Relaxed structures: Fm-3m Mg2Ge(111) on P42/mbc PdSe(100)

9 cells of Mg2Ge(111) on 2 of PdSe(100), with [1-10] along [01-1]; the film is strained by +4.4% and +0.0% in the plane and −0.8% along its normal. The learned potential PET-MAD placed the film on the substrate, for up to three pairs of terminations. DFT then relaxed up to 6 Å on each side of the interface, with the rest of the substrate held and the rest of the film rigid, and the same atoms of each slab alone.

The interface (63 Ge, 126 Mg, 96 Pd and 96 Se atoms), relaxed in r2SCAN+rVV10:
381
Lattice="7.0256 11.6486 0 -7.0256 11.6486 0 0 0 60.48" pbc="T T F"
Se -1.66 4.371 7.029
Se 1.671 4.368 7.028
Se -1.66 16.02 7.029
Se 1.671 16.017 7.028
Pd 0.004 2.457 7.209
Pd 0.004 14.106 7.209
Se -5.413 9.214 7.292
Se -1.609 9.216 7.292
Se 1.613 9.214 7.292
Se 5.416 9.216 7.292
Pd -1.471 6.807 7.625
Pd 1.483 6.805 7.624
Pd -1.471 18.456 7.625
Pd 1.483 18.454 7.624
Pd -3.505 14.549 7.724
Pd 3.52 14.549 7.724
Pd -3.511 10.689 7.757
Pd 3.514 10.689 7.757
Se -5.118 12.74 8.078
Se -1.897 12.734 8.076
Se 1.907 12.74 8.078
Se 5.128 12.734 8.076
Pd 0.005 4.519 8.926
Pd 0.005 16.168 8.926
Pd 0.001 9.864 9.06
Pd 0.001 21.512 9.06
Se -1.947 7.098 9.943
Se 1.946 7.097 9.943
Se -1.947 18.747 9.943
Se 1.946 18.746 9.943
Pd -3.514 9.012 10.188
Pd 3.512 9.012 10.188
Pd -1.725 12.949 10.52
Pd 5.3 12.949 10.52
Pd -5.296 12.951 10.521
Pd 1.729 12.951 10.521
Pd -3.512 16.938 10.467
Pd 3.514 16.938 10.467
Se -1.607 3.758 10.621
Se 1.612 3.756 10.624
Se -1.607 15.406 10.621
Se 1.612 15.405 10.624
Se -5.325 10.524 10.711
Se -1.701 10.523 10.711
Se 1.7 10.524 10.711
Se 5.325 10.523 10.711
Pd -0.001 7.308 11.389
Pd -0.001 18.957 11.389
Pd 0 4.311 12.382
Pd 0 15.96 12.382
Se -5.269 12.773 12.981
Se -1.756 12.773 12.981
Se 1.756 12.773 12.981
Se 5.269 12.773 12.981
Se -1.581 7.888 13.137
Se 1.581 7.888 13.137
Se -1.581 19.536 13.137
Se 1.581 19.536 13.137
Pd -5.269 10.335 13.171
Pd -1.756 10.335 13.171
Pd 1.756 10.335 13.171
Pd 5.269 10.335 13.171
Pd -3.513 6.35 13.37
Pd 3.513 6.35 13.37
Pd -3.513 14.346 13.516
Pd 3.513 14.346 13.516
Se -1.932 4.544 13.92
Se 1.932 4.544 13.92
Se -1.932 16.192 13.92
Se 1.932 16.192 13.92
Pd 0 1.66 14.554
Pd 0 13.308 14.554
Pd 0 7.484 14.983
Pd 0 19.133 14.983
Se -5.094 10.368 15.618
Se -1.932 10.368 15.618
Se 1.932 10.368 15.618
Se 5.094 10.368 15.618
Pd -3.513 8.522 16.021
Pd 3.513 8.522 16.021
Pd -3.513 12.174 16.168
Pd 3.513 12.174 16.168
Pd -1.756 4.51 16.367
Pd 1.756 4.51 16.367
Se -5.444 13.712 16.4
Se -1.581 13.712 16.4
Se 1.581 13.712 16.4
Se 5.444 13.712 16.4
Pd -1.756 16.159 16.367
Pd 1.756 16.159 16.367
Se -1.756 6.948 16.557
Se 1.756 6.948 16.557
Se -1.756 18.597 16.557
Se 1.756 18.597 16.557
Pd 0 10.135 17.155
Pd 0 21.784 17.155
Pd 0 1.513 18.206
Pd 0 13.162 18.206
Se -1.756 4.7 18.805
Se 1.756 4.7 18.805
Se -1.756 16.349 18.805
Se 1.756 16.349 18.805
Pd -1.756 7.139 18.995
Pd 1.756 7.138 18.995
Se -5.444 9.585 18.962
Se -1.581 9.585 18.962
Se 1.581 9.585 18.962
Se 5.444 9.585 18.962
Pd -1.756 18.787 18.995
Pd 1.756 18.787 18.995
Pd -3.513 11.123 19.194
Pd 3.513 11.123 19.194
Pd -3.513 14.776 19.341
Pd 3.513 14.775 19.341
Se -5.094 12.929 19.744
Se -1.932 12.929 19.744
Se 1.932 12.929 19.744
Se 5.094 12.929 19.744
Pd 0 4.165 20.378
Pd 0 15.813 20.378
Pd 0 9.989 20.808
Pd 0 21.637 20.808
Se -1.932 7.105 21.442
Se 1.932 7.105 21.442
Se -1.932 18.754 21.442
Se 1.932 18.754 21.442
Pd -3.513 8.951 21.845
Pd 3.513 8.951 21.845
Pd -3.513 16.948 21.992
Pd 3.513 16.948 21.992
Se -1.581 3.761 22.224
Se 1.581 3.761 22.224
Pd -5.269 12.963 22.191
Pd -1.756 12.963 22.191
Pd 1.756 12.963 22.191
Pd 5.269 12.963 22.191
Se -1.581 15.41 22.224
Se 1.581 15.41 22.224
Se -5.269 10.525 22.381
Se -1.756 10.525 22.381
Se 1.756 10.525 22.381
Se 5.269 10.525 22.381
Pd 0 7.338 22.98
Pd 0 18.986 22.98
Pd 0.012 4.303 24.057
Pd -0.015 15.951 24.063
Se -5.28 12.782 24.62
Se -1.757 12.781 24.622
Se 1.772 12.769 24.608
Se 5.234 12.77 24.606
Se -1.63 7.896 24.723
Se -1.607 19.504 24.75
Se 1.603 19.546 24.742
Se 1.589 7.858 24.76
Pd -5.254 10.337 24.802
Pd -1.787 10.335 24.801
Pd 1.742 10.308 24.843
Pd 5.26 10.303 24.842
Pd 3.503 6.294 25.042
Pd -3.527 6.358 24.995
Pd -3.518 14.33 25.223
Pd 3.503 14.397 25.152
Se -1.923 4.59 25.569
Se 1.899 16.242 25.606
Se 1.917 4.506 25.663
Se -1.933 16.158 25.657
Pd -0.045 1.71 26.152
Pd 0.032 13.368 26.154
Pd -0.05 7.374 26.507
Pd 0.007 19.038 26.521
Se -5.112 10.276 27.247
Se -1.925 10.254 27.247
Se 1.84 10.268 27.373
Se 5.13 10.26 27.363
Pd -3.514 12.126 27.565
Pd 3.499 12.109 27.556
Pd -3.535 8.447 27.72
Pd 3.484 8.453 27.665
Se 1.737 13.748 27.868
Se 5.279 13.733 27.865
Se -5.499 13.602 28.046
Pd -2.157 4.504 28.069
Se 1.689 6.855 28.085
Se -1.549 13.629 28.051
Pd 2.097 16.169 28.145
Se -1.745 18.515 28.087
Pd 1.678 4.418 28.214
Pd -1.763 16.082 28.21
Se -1.698 6.892 28.265
Se 1.624 18.58 28.31
Mg -5.638 11.452 29.599
Mg -1.583 11.463 29.627
Pd 0.535 9.991 29.664
Pd -0.722 21.62 29.713
Mg 3.402 10.671 29.805
Mg -3.573 14.681 29.774
Mg 0.677 14.611 29.97
Mg -1.033 3.022 30.098
Mg -3.536 7.144 30.137
Mg 1.091 7.202 30.449
Ge 3.42 16.025 30.529
Mg -1.313 18.861 30.497
Ge 1.057 20.183 30.735
Ge -1.211 8.586 30.812
Ge 1.118 4.459 30.865
Ge -1.337 16.123 30.889
Ge 0.994 12.137 31.031
Ge 5.823 12.135 31.017
Ge 3.396 8.315 31.246
Ge -3.613 12.331 31.161
Mg -1.248 5.726 31.705
Mg 3.392 13.344 31.689
Mg 1.075 17.33 31.657
Mg -3.606 9.762 31.757
Mg 3.396 5.646 31.877
Mg -5.891 13.483 31.931
Mg -1.34 13.479 31.962
Mg 1.307 9.717 32.112
Mg 5.437 9.748 32.124
Mg 3.401 16.034 33.541
Mg 1.065 19.912 33.646
Mg 1.069 4.429 33.682
Mg -1.28 8.288 33.674
Mg -1.278 16.085 33.689
Mg -3.623 12.192 33.799
Mg 1.05 12.223 33.752
Mg 5.759 12.239 33.75
Mg 3.397 8.249 33.885
Ge -1.293 5.687 34.531
Ge 1.078 17.334 34.529
Ge -3.63 9.565 34.583
Ge 3.402 13.497 34.584
Ge 1.054 1.855 34.668
Ge 3.405 5.672 34.655
Ge 1.024 9.596 34.724
Ge -1.274 13.505 34.677
Ge -1.235 21.243 34.714
Mg -1.282 3.117 35.538
Mg -3.624 7 35.538
Mg 1.06 7 35.538
Mg -5.965 10.883 35.538
Mg -1.282 10.883 35.538
Mg 3.402 10.883 35.538
Mg -3.624 14.766 35.538
Mg 1.06 14.766 35.538
Mg -1.282 18.648 35.538
Mg 1.063 1.833 37.367
Mg -1.279 5.715 37.367
Mg 3.405 5.715 37.367
Mg -3.621 9.598 37.367
Mg 1.063 9.598 37.367
Mg 5.747 9.598 37.367
Mg -1.279 13.481 37.367
Mg 3.405 13.481 37.367
Mg 1.063 17.364 37.367
Ge -1.28 3.122 38.269
Ge -3.622 7.005 38.269
Ge 1.062 7.005 38.269
Ge -5.964 10.888 38.269
Ge -1.28 10.888 38.269
Ge 3.403 10.888 38.269
Ge -3.622 14.771 38.269
Ge 1.061 14.771 38.269
Ge -1.28 18.654 38.269
Mg 1.06 4.411 39.17
Mg -1.282 8.294 39.17
Mg 3.402 8.294 39.17
Mg -3.624 12.177 39.17
Mg 1.06 12.177 39.17
Mg 5.744 12.177 39.17
Mg -1.282 16.06 39.17
Mg 3.402 16.06 39.17
Mg 1.06 19.943 39.17
Mg -1.279 3.127 40.999
Mg -3.621 7.01 40.999
Mg 1.063 7.01 40.999
Mg -5.963 10.893 40.999
Mg -1.279 10.893 40.999
Mg 3.405 10.893 40.999
Mg -3.621 14.775 40.999
Mg 1.063 14.775 40.999
Mg -1.279 18.658 40.999
Ge 1.061 4.417 41.901
Ge -1.28 8.299 41.901
Ge 3.403 8.299 41.901
Ge -3.622 12.182 41.901
Ge 1.061 12.182 41.901
Ge 5.745 12.182 41.901
Ge -1.28 16.065 41.901
Ge 3.403 16.065 41.901
Ge 1.061 19.948 41.901
Mg 1.06 1.823 42.802
Mg -1.282 5.705 42.802
Mg 3.402 5.705 42.802
Mg -3.624 9.588 42.802
Mg 1.06 9.588 42.802
Mg 5.744 9.588 42.802
Mg -1.282 13.471 42.802
Mg 3.402 13.471 42.802
Mg 1.06 17.354 42.802
Mg 1.063 4.421 44.632
Mg -1.279 8.304 44.632
Mg 3.405 8.304 44.632
Mg -3.621 12.187 44.632
Mg 1.063 12.187 44.632
Mg 5.747 12.187 44.632
Mg -1.279 16.07 44.632
Mg 3.405 16.07 44.632
Mg 1.063 19.953 44.632
Ge 1.062 1.828 45.533
Ge -1.28 5.711 45.533
Ge 3.403 5.711 45.533
Ge -3.622 9.594 45.533
Ge 1.061 9.594 45.533
Ge 5.745 9.594 45.533
Ge -1.28 13.477 45.533
Ge 3.403 13.477 45.533
Ge 1.061 17.359 45.533
Mg -1.282 3.117 46.434
Mg -3.624 7 46.434
Mg 1.06 7 46.434
Mg -5.965 10.883 46.434
Mg -1.282 10.883 46.434
Mg 3.402 10.883 46.434
Mg -3.624 14.766 46.434
Mg 1.06 14.766 46.434
Mg -1.282 18.648 46.434
Mg 1.063 1.833 48.264
Mg -1.279 5.715 48.264
Mg 3.405 5.715 48.264
Mg -3.621 9.598 48.264
Mg 1.063 9.598 48.264
Mg 5.747 9.598 48.264
Mg -1.279 13.481 48.264
Mg 3.405 13.481 48.264
Mg 1.063 17.364 48.264
Ge -1.282 3.122 49.148
Ge -3.623 7.005 49.148
Ge 1.06 7.005 49.148
Ge -5.965 10.888 49.148
Ge -1.282 10.888 49.148
Ge 3.402 10.888 49.148
Ge -3.623 14.771 49.148
Ge 1.06 14.771 49.148
Ge -1.282 18.654 49.148
Mg 1.062 4.413 50.078
Mg -1.28 8.296 50.078
Mg 3.404 8.296 50.078
Mg -3.622 12.179 50.078
Mg 1.062 12.179 50.078
Mg 5.745 12.179 50.078
Mg -1.28 16.062 50.078
Mg 3.404 16.062 50.078
Mg 1.062 19.945 50.078
Mg -1.276 3.139 51.868
Mg -3.618 7.022 51.868
Mg 1.065 7.022 51.868
Mg -5.96 10.905 51.868
Mg -1.276 10.905 51.868
Mg 3.407 10.905 51.868
Mg -3.618 14.788 51.868
Mg 1.065 14.788 51.868
Mg -1.276 18.671 51.868
Ge 1.06 4.444 52.86
Ge -1.282 8.326 52.86
Ge 3.402 8.326 52.86
Ge -3.624 12.209 52.86
Ge 1.06 12.209 52.86
Ge 5.744 12.209 52.86
Ge -1.282 16.092 52.86
Ge 3.402 16.092 52.86
Ge 1.06 19.975 52.86
Mg 1.06 1.85 53.501
Mg -1.282 5.733 53.501
Mg 3.402 5.733 53.501
Mg -3.624 9.616 53.501
Mg 1.06 9.616 53.501
Mg 5.744 9.616 53.501
Mg -1.282 13.499 53.501
Mg 3.402 13.499 53.501
Mg 1.06 17.382 53.501

The strained slab of Fm-3m Mg2Ge(111) alone (63 Ge and 126 Mg atoms), relaxed in r2SCAN+rVV10:
189
Lattice="7.0256 11.6486 0 -7.0256 11.6486 0 0 0 38.4" pbc="T T F"
Mg -1.288 3.098 7.594
Mg -3.63 6.978 7.593
Mg 1.055 6.98 7.598
Mg -5.972 10.864 7.596
Mg -1.287 10.864 7.596
Mg 3.397 10.864 7.595
Mg -3.631 14.745 7.593
Mg 1.055 14.746 7.596
Mg -1.288 18.63 7.595
Ge -1.29 8.272 8.25
Ge 1.051 4.387 8.25
Ge 3.394 8.27 8.252
Ge -3.632 12.154 8.251
Ge 1.052 12.154 8.251
Ge 5.735 12.154 8.251
Ge -1.291 16.037 8.25
Ge 3.393 16.037 8.251
Ge 1.053 19.918 8.251
Mg 1.054 1.81 9.241
Mg -1.288 5.693 9.239
Mg 3.398 5.69 9.24
Mg -3.629 9.576 9.241
Mg 1.055 9.577 9.241
Mg 5.737 9.576 9.241
Mg -1.29 13.46 9.241
Mg 3.395 13.46 9.241
Mg 1.054 17.341 9.241
Mg 1.055 4.421 11.028
Mg -1.286 8.303 11.029
Mg 3.397 8.302 11.029
Mg -3.628 12.186 11.03
Mg 1.054 12.187 11.029
Mg 5.739 12.186 11.029
Mg -1.286 16.069 11.031
Mg 3.397 16.069 11.029
Mg 1.055 19.952 11.029
Ge 1.053 1.83 11.96
Ge -1.289 5.714 11.959
Ge 3.395 5.713 11.96
Ge -3.63 9.596 11.96
Ge 1.053 9.596 11.96
Ge 5.736 9.596 11.96
Ge -1.289 13.479 11.96
Ge 3.395 13.479 11.96
Ge 1.054 17.361 11.96
Mg -1.289 3.119 12.844
Mg -3.631 7.002 12.844
Mg 1.053 7.002 12.844
Mg -5.973 10.885 12.844
Mg -1.289 10.885 12.844
Mg 3.394 10.885 12.844
Mg -3.631 14.768 12.844
Mg 1.053 14.768 12.844
Mg -1.289 18.65 12.844
Mg 1.055 1.835 14.673
Mg -1.287 5.718 14.673
Mg 3.397 5.718 14.673
Mg -3.629 9.6 14.673
Mg 1.055 9.6 14.673
Mg 5.739 9.6 14.673
Mg -1.287 13.483 14.673
Mg 3.397 13.483 14.673
Mg 1.055 17.366 14.673
Ge -1.288 3.124 15.575
Ge -3.63 7.007 15.575
Ge 1.054 7.007 15.575
Ge -5.972 10.89 15.575
Ge -1.288 10.89 15.575
Ge 3.396 10.89 15.575
Ge -3.63 14.773 15.575
Ge 1.054 14.773 15.575
Ge -1.288 18.656 15.575
Mg 1.053 4.413 16.476
Mg -1.289 8.296 16.476
Mg 3.394 8.296 16.476
Mg -3.631 12.179 16.476
Mg 1.053 12.179 16.476
Mg 5.736 12.179 16.476
Mg -1.289 16.062 16.476
Mg 3.394 16.062 16.476
Mg 1.053 19.945 16.476
Mg -1.287 3.129 18.305
Mg -3.629 7.012 18.305
Mg 1.055 7.012 18.305
Mg -5.97 10.895 18.305
Mg -1.287 10.895 18.305
Mg 3.397 10.895 18.305
Mg -3.629 14.778 18.305
Mg 1.055 14.778 18.305
Mg -1.287 18.66 18.305
Ge 1.054 4.419 19.207
Ge -1.288 8.302 19.207
Ge 3.396 8.302 19.207
Ge -3.63 12.184 19.207
Ge 1.054 12.184 19.207
Ge 5.738 12.184 19.207
Ge -1.288 16.067 19.207
Ge 3.396 16.067 19.207
Ge 1.054 19.95 19.207
Mg 1.053 1.825 20.108
Mg -1.289 5.708 20.108
Mg 3.394 5.708 20.108
Mg -3.631 9.59 20.108
Mg 1.053 9.59 20.108
Mg 5.736 9.59 20.108
Mg -1.289 13.473 20.108
Mg 3.394 13.473 20.108
Mg 1.053 17.356 20.108
Mg 1.055 4.423 21.938
Mg -1.287 8.306 21.938
Mg 3.397 8.306 21.938
Mg -3.629 12.189 21.938
Mg 1.055 12.189 21.938
Mg 5.739 12.189 21.938
Mg -1.287 16.072 21.938
Mg 3.397 16.072 21.938
Mg 1.055 19.955 21.938
Ge 1.054 1.83 22.839
Ge -1.288 5.713 22.839
Ge 3.396 5.713 22.839
Ge -3.63 9.596 22.839
Ge 1.054 9.596 22.839
Ge 5.738 9.596 22.839
Ge -1.288 13.479 22.839
Ge 3.396 13.479 22.839
Ge 1.054 17.361 22.839
Mg -1.289 3.119 23.74
Mg -3.631 7.002 23.74
Mg 1.053 7.002 23.74
Mg -5.973 10.885 23.74
Mg -1.289 10.885 23.74
Mg 3.394 10.885 23.74
Mg -3.631 14.768 23.74
Mg 1.053 14.768 23.74
Mg -1.289 18.65 23.74
Mg 1.055 1.835 25.57
Mg -1.287 5.718 25.57
Mg 3.397 5.718 25.57
Mg -3.629 9.6 25.57
Mg 1.055 9.6 25.57
Mg 5.739 9.6 25.57
Mg -1.287 13.483 25.57
Mg 3.397 13.483 25.57
Mg 1.055 17.366 25.57
Ge -1.289 3.124 26.454
Ge -3.631 7.007 26.454
Ge 1.053 7.007 26.454
Ge -5.973 10.89 26.454
Ge -1.289 10.89 26.454
Ge 3.395 10.89 26.454
Ge -3.631 14.773 26.454
Ge 1.053 14.773 26.454
Ge -1.289 18.656 26.454
Mg 1.054 4.416 27.384
Mg -1.288 8.299 27.384
Mg 3.396 8.299 27.384
Mg -3.63 12.181 27.384
Mg 1.054 12.181 27.384
Mg 5.738 12.181 27.384
Mg -1.288 16.064 27.384
Mg 3.396 16.064 27.384
Mg 1.054 19.947 27.384
Mg -1.284 3.141 29.174
Mg -3.626 7.024 29.174
Mg 1.058 7.024 29.174
Mg -5.968 10.907 29.174
Mg -1.284 10.907 29.174
Mg 3.4 10.907 29.174
Mg -3.626 14.79 29.174
Mg 1.058 14.79 29.174
Mg -1.284 18.673 29.174
Ge 1.052 4.446 30.166
Ge -1.29 8.328 30.166
Ge 3.394 8.328 30.166
Ge -3.631 12.211 30.166
Ge 1.052 12.211 30.166
Ge 5.736 12.211 30.166
Ge -1.29 16.094 30.166
Ge 3.394 16.094 30.166
Ge 1.052 19.977 30.166
Mg 1.053 1.852 30.807
Mg -1.289 5.735 30.807
Mg 3.394 5.735 30.807
Mg -3.631 9.618 30.807
Mg 1.053 9.618 30.807
Mg 5.736 9.618 30.807
Mg -1.289 13.501 30.807
Mg 3.394 13.501 30.807
Mg 1.053 17.384 30.807
